Relaxed surfaces of TlCaVO4 (Pnma)

Miller indices refer to the conventional cell with roughly a = 7.6 Å, b = 5.8 Å, c = 10.1 Å. A slab's termination, or an adsorbate's site, needn't be the most stable one. Unless it was free, the lattice is the bulk crystal's, which may come from another functional.

A (111) slab (12 Ca, 48 O, 12 Tl and 12 V atoms), relaxed in r2SCAN with the first 36 atoms held:
84
Lattice="9.3339 0 0 3.6518 10.74 0 0 0 28.8492" pbc="T T F"
O 11.467 8.332 11.924
O 9.862 2.887 12.084
Ca 7.388 3.306 12.185
Tl 3.618 1.863 12.303
Tl 0.034 0.069 12.421
Ca 9.249 9.366 12.539
O 6.776 9.785 12.64
O 5.17 4.34 12.8
Tl 6.526 6.865 13.089
O 2.661 5.485 13.152
O 5.502 0.904 13.522
O 8.501 4.731 13.837
V 3.953 4.758 13.955
O 9.617 7.353 14.015
O 8.011 1.908 14.175
Ca 2.756 7.698 14.273
O 10.977 9.879 14.309
V 6.192 9.987 14.255
O 2.008 0.861 14.54
V 6.794 0.753 14.594
Ca 10.229 3.042 14.576
O 4.975 8.832 14.674
O 3.369 3.388 14.834
V 9.033 5.982 14.894
O 4.485 6.009 15.012
O 7.483 9.836 15.327
O 10.324 5.255 15.697
Tl 6.459 3.875 15.76
O 7.816 6.4 16.05
O 6.21 0.955 16.21
Ca 3.737 1.374 16.31
Tl 12.952 10.671 16.428
Tl 9.367 8.877 16.546
Ca 5.597 7.434 16.664
O 3.124 7.853 16.765
O 1.518 2.408 16.925
Tl 4.2 7.505 7.725
Tl 7.451 4.115 8.116
O 6.596 0.971 8.516
O 8.585 6.28 8.693
O 6.287 7.88 8.892
Ca 8.758 0.642 9.048
O 9.156 2.922 9.39
O 3.578 9.253 9.505
V 7.419 6.866 9.725
O 3.232 6.566 9.951
V 6.041 1.147 10.093
O 1.461 0.969 10.198
O 2.453 3.652 10.168
O 6.643 5.459 10.425
Ca 6.383 9.647 10.408
V 1.131 2.666 10.474
O 5.611 2.77 10.456
O 4.837 0.023 10.587
Ca 4.441 4.734 10.646
V 3.392 8.066 10.764
O 7.489 0.932 11.017
O 8.051 7.88 10.973
Tl 10.183 5.898 11.293
O 4.848 8.033 11.593
O 8.137 2.707 17.256
Tl 2.803 4.842 17.557
O 5.497 9.808 17.833
O 4.935 2.86 17.876
V 9.594 2.674 18.085
Ca 8.544 6.006 18.203
O 8.149 10.717 18.262
Ca 6.603 1.093 18.441
O 6.343 5.281 18.424
O 7.374 7.97 18.393
V 11.855 8.074 18.375
O 10.532 7.088 18.681
O 11.525 9.771 18.652
V 6.945 9.594 18.756
O 9.754 4.174 18.898
V 5.567 3.875 19.124
O 9.408 1.487 19.344
O 3.829 7.818 19.459
Ca 4.227 10.098 19.801
O 6.698 2.86 19.957
O 4.4 4.46 20.157
O 6.39 9.769 20.333
Tl 5.535 6.625 20.733
Tl 8.785 3.235 21.124

A (111) slab (20 Ca, 80 O, 20 Tl and 20 V atoms), relaxed in r2SCAN with the first 36 atoms held:
140
Lattice="9.3339 0 0 3.6518 10.74 0 0 0 37.0996" pbc="T T F"
O 7.816 6.4 16.05
O 6.21 0.955 16.21
Ca 3.737 1.374 16.31
Tl 12.952 10.671 16.428
Tl 9.367 8.877 16.546
Ca 5.597 7.434 16.664
O 3.124 7.853 16.765
O 1.518 2.408 16.925
Tl 2.875 4.933 17.214
O 8.344 3.553 17.277
O 5.502 9.712 17.647
O 4.849 2.799 17.962
V 9.635 2.826 18.08
O 5.965 5.421 18.14
O 8.011 10.716 18.3
Ca 8.439 5.766 18.398
O 7.326 7.947 18.435
V 11.874 8.055 18.38
Ca 6.578 1.11 18.701
V 6.794 9.561 18.719
O 11.342 9.669 18.665
O 10.657 6.9 18.799
O 9.051 1.455 18.959
V 5.381 4.05 19.019
O 10.167 4.077 19.137
O 3.832 7.904 19.453
O 6.673 3.323 19.822
Tl 2.808 1.943 19.886
O 4.164 4.468 20.175
O 6.21 9.763 20.335
Ca 3.737 10.182 20.435
Tl 9.3 8.739 20.553
Tl 5.716 6.945 20.671
Ca 1.946 5.502 20.789
O 8.806 5.921 20.89
O 7.2 0.476 21.05
Tl 4.296 7.404 7.634
Tl 7.319 4.089 8.149
O 6.566 1.069 8.508
O 8.509 6.304 8.576
O 6.356 8.161 8.709
Ca 8.725 0.618 9.003
O 3.369 9.178 9.254
O 9.145 2.898 9.379
V 7.335 6.998 9.532
O 3.27 6.534 9.906
V 6.04 1.18 10.098
O 6.342 5.7 10.112
O 1.385 0.904 10.221
O 2.421 3.573 10.237
Ca 6.408 9.732 10.424
V 1.07 2.605 10.496
O 5.669 2.797 10.546
O 4.814 0.065 10.565
V 3.329 8.096 10.596
Ca 4.364 4.713 10.777
O 7.995 7.892 10.876
O 7.475 0.842 10.999
Tl 10.153 5.888 11.052
O 4.793 8.291 11.426
O 11.366 8.318 11.718
O 9.773 2.799 12.099
Ca 9.316 9.327 12.338
Tl 3.572 1.789 12.366
Ca 7.323 3.003 12.376
Tl 0.038 0.005 12.561
Tl 6.483 6.94 12.811
O 6.942 9.803 12.777
O 5.303 4.272 12.93
O 2.898 5.507 12.892
O 5.695 1.134 13.443
O 8.425 4.685 13.863
V 3.994 4.76 13.946
O 9.449 7.37 13.867
O 8.145 1.813 14.289
Ca 2.59 7.568 14.294
O 10.911 9.834 14.277
V 6.25 9.977 14.346
Ca 10.238 3.075 14.548
V 6.834 0.736 14.618
O 2.01 0.842 14.568
O 5.057 8.795 14.702
O 3.297 3.418 14.787
V 8.981 6.007 14.806
O 4.398 6.005 15.053
O 10.421 5.42 15.495
O 7.503 9.905 15.468
Tl 6.459 3.92 15.778
Tl 8.557 2.956 21.322
O 4.595 1.456 21.605
O 11.165 7.711 21.631
O 1.284 0.871 22.047
V 6.035 0.869 22.293
O 2.385 3.458 22.312
O 4.277 8.821 22.398
O 3.672 6.034 22.532
V 8.182 6.14 22.482
Ca 4.778 3.801 22.552
O 6.871 5.063 22.81
V 3.084 7.639 22.753
O 7.757 7.782 22.822
Ca 6.744 10.048 22.805
V 1.688 2.116 23.153
O 6.592 2.191 23.237
O 9.218 10.246 23.232
O 9.321 5.742 23.657
O 2.784 1.369 24.207
O 9.713 2.604 24.17
O 11.726 7.813 24.323
Tl 12.185 10.676 24.288
Tl 5.644 6.871 24.538
Ca 7.693 3.873 24.724
Tl 2.11 5.087 24.734
Ca 9.352 8.289 24.762
O 5.243 4.077 25
O 7.302 9.298 25.382
O 4.541 9.325 25.674
Tl 4.863 0.988 26.047
O 7.541 6.034 26.101
O 10.673 9.724 26.223
Ca 1.318 2.163 26.323
O 10.202 6.811 26.534
V 6.005 9.52 26.503
O 9.347 4.079 26.553
V 4.612 4.271 26.604
Ca 2.926 7.884 26.676
O 3.261 3.303 26.862
O 4.298 5.972 26.879
O 8.674 1.176 26.988
V 8.976 5.696 27.002
O 2.412 0.342 27.194
V 11.333 10.618 27.567
O 5.871 3.978 27.721
O 5.964 8.438 27.846
Ca 6.291 6.259 28.097
O 12.312 9.455 28.391
O 6.507 0.572 28.523
O 8.45 5.807 28.591
Tl 7.698 2.787 28.95
Tl 5.038 10.212 29.466

A (210) slab (16 Ca, 64 O, 16 Tl and 16 V atoms), relaxed in r2SCAN with the first 60 atoms held:
112
Lattice="9.7262 0 0 0 13.7615 0 0 0 30.1003" pbc="T T F"
O 8.104 5.459 11.851
O 6.485 12.34 11.851
O 3.241 5.276 12.07
O 1.622 12.156 12.07
O 0.828 6.826 12.379
O 4.035 13.707 12.379
O 0.436 3.218 12.649
O 4.428 10.099 12.649
Ca 7.682 3.154 12.752
Ca 6.907 10.034 12.752
V 8.973 6.466 12.958
V 5.617 13.346 12.958
Tl 5.65 6.239 13.321
Tl 8.939 13.12 13.321
O 6.485 1.021 13.375
O 8.104 7.902 13.375
O 1.622 0.906 13.636
O 3.241 7.786 13.636
Tl 4.076 2.569 13.689
Tl 0.787 9.45 13.689
V 0.754 2.342 14.053
V 4.109 9.223 14.053
Ca 2.044 5.654 14.259
Ca 2.819 12.535 14.259
O 9.291 5.59 14.362
O 5.299 12.471 14.362
O 8.898 1.981 14.631
O 5.691 8.862 14.631
O 6.485 3.532 14.941
O 8.104 10.413 14.941
O 1.622 3.349 15.159
O 3.241 10.229 15.159
O 4.035 4.899 15.469
O 0.828 11.78 15.469
O 4.428 1.291 15.738
O 0.436 8.172 15.738
Ca 6.907 1.227 15.842
Ca 7.682 8.107 15.842
V 5.617 4.539 16.047
V 8.973 11.419 16.047
Tl 8.939 4.312 16.411
Tl 5.65 11.193 16.411
O 6.485 5.975 16.465
O 8.104 12.856 16.465
O 1.622 5.859 16.725
O 3.241 12.74 16.725
Tl 0.787 0.642 16.779
Tl 4.076 7.523 16.779
V 4.109 0.415 17.143
V 0.754 7.296 17.143
Ca 2.819 3.727 17.348
Ca 2.044 10.608 17.348
O 5.299 3.663 17.452
O 9.291 10.543 17.452
O 5.691 0.054 17.721
O 8.898 6.935 17.721
O 8.104 1.605 18.031
O 6.485 8.486 18.031
O 3.241 1.422 18.249
O 1.622 8.302 18.249
Tl 4.36 6.689 7.741
Tl 0.503 13.569 7.741
O 8.023 0.284 8.951
O 6.566 7.165 8.951
O 0.701 1.491 9.6
O 4.489 5.023 9.555
O 4.162 8.372 9.6
O 0.374 11.904 9.555
O 8.104 3.125 9.835
O 6.485 10.006 9.835
V 8.722 1.513 9.944
V 5.867 8.394 9.944
Ca 6.86 5.08 9.985
Ca 7.73 11.961 9.985
Tl 0.843 4.293 10.38
Tl 4.02 11.173 10.38
O 3.174 2.796 10.777
O 1.689 9.677 10.777
V 4.098 4.203 11.008
V 0.765 11.083 11.008
Ca 2.095 0.807 11.383
Ca 2.769 7.688 11.383
O 8.597 1.065 11.554
O 5.685 3.914 11.639
O 5.992 7.946 11.554
O 8.905 10.794 11.639
O 0.822 2.967 18.461
O 3.734 5.816 18.546
O 4.042 9.848 18.461
O 1.129 12.696 18.546
Ca 6.958 6.074 18.718
Ca 7.632 12.954 18.718
V 8.961 2.678 19.092
V 5.628 9.559 19.092
O 8.038 4.084 19.324
O 6.552 10.965 19.324
Tl 5.706 2.588 19.72
Tl 8.883 9.469 19.72
Ca 1.996 1.801 20.115
Ca 2.867 8.681 20.115
V 3.859 5.367 20.156
V 1.004 12.248 20.156
O 3.241 3.756 20.266
O 1.622 10.637 20.266
O 9.352 1.857 20.545
O 5.564 5.389 20.5
O 5.237 8.738 20.545
O 9.025 12.27 20.5
O 3.16 6.597 21.15
O 1.703 13.477 21.15
Tl 9.223 0.192 22.359
Tl 5.366 7.073 22.359

A (010) slab (8 Ca, 32 O, 8 Tl and 8 V atoms), relaxed in r2SCAN with the first 24 atoms held:
56
Lattice="7.2827 0 0 0 9.7262 0 0 0 26.6566" pbc="T T F"
O 1.404 0.828 11.869
Ca 3.619 2.044 11.869
Ca 7.26 2.819 11.869
O 5.045 4.035 11.869
O 0.099 5.299 11.869
V 5.727 5.617 11.869
Tl 2.514 5.65 11.869
Tl 6.156 8.939 11.869
V 2.085 8.973 11.869
O 3.741 9.291 11.869
O 5.603 1.622 13.348
O 1.962 3.241 13.348
O 5.321 6.485 13.308
O 1.679 8.104 13.308
O 3.542 0.436 14.788
Tl 1.127 0.787 14.788
V 5.197 0.754 14.788
V 1.556 4.109 14.788
Tl 4.768 4.076 14.788
O 7.183 4.428 14.788
O 2.238 5.691 14.788
Ca 0.022 6.907 14.788
Ca 3.664 7.682 14.788
O 5.879 8.898 14.788
Tl 1.686 1.034 7.414
Tl 5.327 3.829 7.414
O 6.03 1.552 7.67
O 2.388 3.311 7.67
O 3.725 0.266 8.733
O 0.084 4.597 8.733
V 5.397 0.622 8.93
V 1.756 4.241 8.93
O 2.431 5.847 8.996
O 6.072 8.742 8.996
Ca 0.129 6.835 9.399
Ca 3.77 7.755 9.399
O 5.621 1.457 10.431
O 1.98 3.407 10.431
O 5.356 6.482 10.424
O 1.715 8.107 10.424
O 5.568 1.619 16.233
O 1.926 3.244 16.233
O 5.303 6.32 16.226
O 1.661 8.27 16.226
Ca 3.513 1.972 17.258
Ca 7.154 2.891 17.258
O 1.21 0.984 17.661
O 4.852 3.879 17.661
V 5.527 5.485 17.726
V 1.886 9.105 17.726
O 7.199 5.129 17.923
O 3.557 9.46 17.923
O 4.894 6.415 18.987
O 1.253 8.174 18.987
Tl 1.955 5.897 19.243
Tl 5.597 8.692 19.243
